Relaxed structures from a DFT study of the aqueous cleavage of the Si-O bond of Si(OSiH3)F2-OSiH3 (a cluster model of SiO2) by water (helped by NH3); 3 further explicit waters

They can include metastable forms and fragments. Learned potentials proposed many of the starting structures.

The reactants' complex (2 F, 17 H, 1 N, 6 O and 3 Si atoms, singlet), relaxed in B3LYP-D4 in a continuum of water:
29
pbc="F F F"
F 1.462 3.054 -0.47
Si 0.551 1.845 0.058
F 0.265 1.015 -1.274
O 1.441 1.016 1.089
Si 1.596 0.116 2.472
O -0.786 2.494 0.631
Si -2.121 2.495 1.611
O -2.989 -0.263 -1.271
N 2.899 -0.995 -1.235
O 0.535 -2.189 -0.674
O -1.161 -1.679 -2.752
O -1.171 -0.586 0.859
H 1.529 -1.321 2.135
H 0.531 0.482 3.43
H 2.924 0.438 3.04
H -3.224 1.771 0.945
H -2.497 3.912 1.813
H -1.791 1.867 2.908
H -2.982 0.652 -1.589
H -1.868 -0.431 0.186
H 3.663 -1.627 -1.481
H 2.765 -0.372 -2.035
H 3.234 -0.411 -0.466
H 0.708 -3.108 -0.419
H 1.444 -1.774 -0.863
H -0.53 -1.947 -2.036
H -1.493 -2.509 -3.126
H -0.55 -1.193 0.4
H -2.385 -0.752 -1.884

The products' complex (2 F, 17 H, 1 N, 6 O and 3 Si atoms, singlet), relaxed in B3LYP-D4 in a continuum of water:
29
pbc="F F F"
F 1.779 0.686 -2.411
Si 1.241 0.549 -0.778
F 0.71 0.34 0.855
O 1.016 2.188 -0.645
Si 1.037 3.453 -1.696
O -1.856 0.82 1.297
Si -2.822 1.109 -0.022
O -0.061 -0.402 -1.242
N -0.363 -2.56 0.57
O 2.395 -2.376 1.295
O -2.117 -1.614 2.623
O 2.698 -0.143 -0.316
H 0.113 3.226 -2.835
H 2.404 3.699 -2.221
H 0.59 4.651 -0.946
H -3.133 -0.141 -0.757
H -2.189 2.081 -0.945
H -4.079 1.675 0.522
H -0.132 -0.548 -2.197
H -2.1 -0.694 2.274
H -0.893 0.671 1.138
H -0.986 -2.292 1.363
H 0.626 -2.624 0.897
H -0.402 -1.825 -0.166
H 2.592 -1.594 0.725
H 2.976 -3.079 0.968
H -1.717 -1.557 3.504
H -0.662 -3.46 0.184
H 3.335 -0.239 -1.039

An intermediate (2 F, 17 H, 1 N, 6 O and 3 Si atoms, singlet), relaxed in B3LYP-D4 in a continuum of water:
29
pbc="F F F"
F 1.161 -0.613 1.184
Si 0.993 0.864 0.343
F 0.773 2.379 -0.499
O 2.588 1.227 0.625
Si 3.581 2.474 0.214
O 0.592 0.029 -1.053
Si 0.216 0.562 -2.576
O -2.378 -0.343 1.785
N -0.636 -2.518 -0.581
O -0.585 -2.436 2.331
O -3.125 -1.181 -0.723
O -0.215 1.302 1.427
H 3.686 2.624 -1.258
H 3.122 3.755 0.806
H 4.922 2.152 0.759
H -0.042 -0.662 -3.373
H -1.008 1.396 -2.578
H 1.341 1.308 -3.185
H -3 0.075 2.398
H -0.595 -2.763 0.427
H -3.1 -0.432 -1.338
H -0.413 -3.33 -1.163
H 0.029 -1.742 -0.757
H 0.172 -1.843 2.157
H -1.346 -1.816 2.292
H -2.947 -0.79 0.167
H -1.595 -2.157 -0.786
H -1.622 0.291 1.693
H -0.568 2.189 1.26

An intermediate (2 F, 17 H, 1 N, 6 O and 3 Si atoms, singlet), relaxed in B3LYP-D4 in a continuum of water:
29
pbc="F F F"
F 1.134 1.034 -1.673
Si -0.319 0.378 -1.325
F -0.494 -0.176 -2.901
O -1.655 1.341 -1.379
Si -2.866 1.703 -2.442
O -0.071 1.161 0.422
Si -1.188 2.141 1.22
O 1.724 -2.818 -1.189
N -0.399 -1.613 1.93
O 2.115 0.652 1.568
O -0.343 -1.117 -0.672
O 3.143 -1.724 0.876
H -2.316 2.344 -3.659
H -3.614 0.48 -2.819
H -3.772 2.646 -1.749
H -2.477 1.435 1.358
H -0.59 2.361 2.558
H -1.348 3.435 0.528
H 0.837 0.953 0.891
H 0.931 -2.231 -1.114
H -1.252 -1.29 2.392
H -0.332 -2.618 2.106
H 2.11 -2.614 -2.054
H 2.79 1.308 1.335
H 2.491 -0.233 1.298
H 0.385 -1.174 2.417
H -0.366 -1.256 0.35
H 3.082 -2.356 1.608
H 2.661 -2.152 0.123
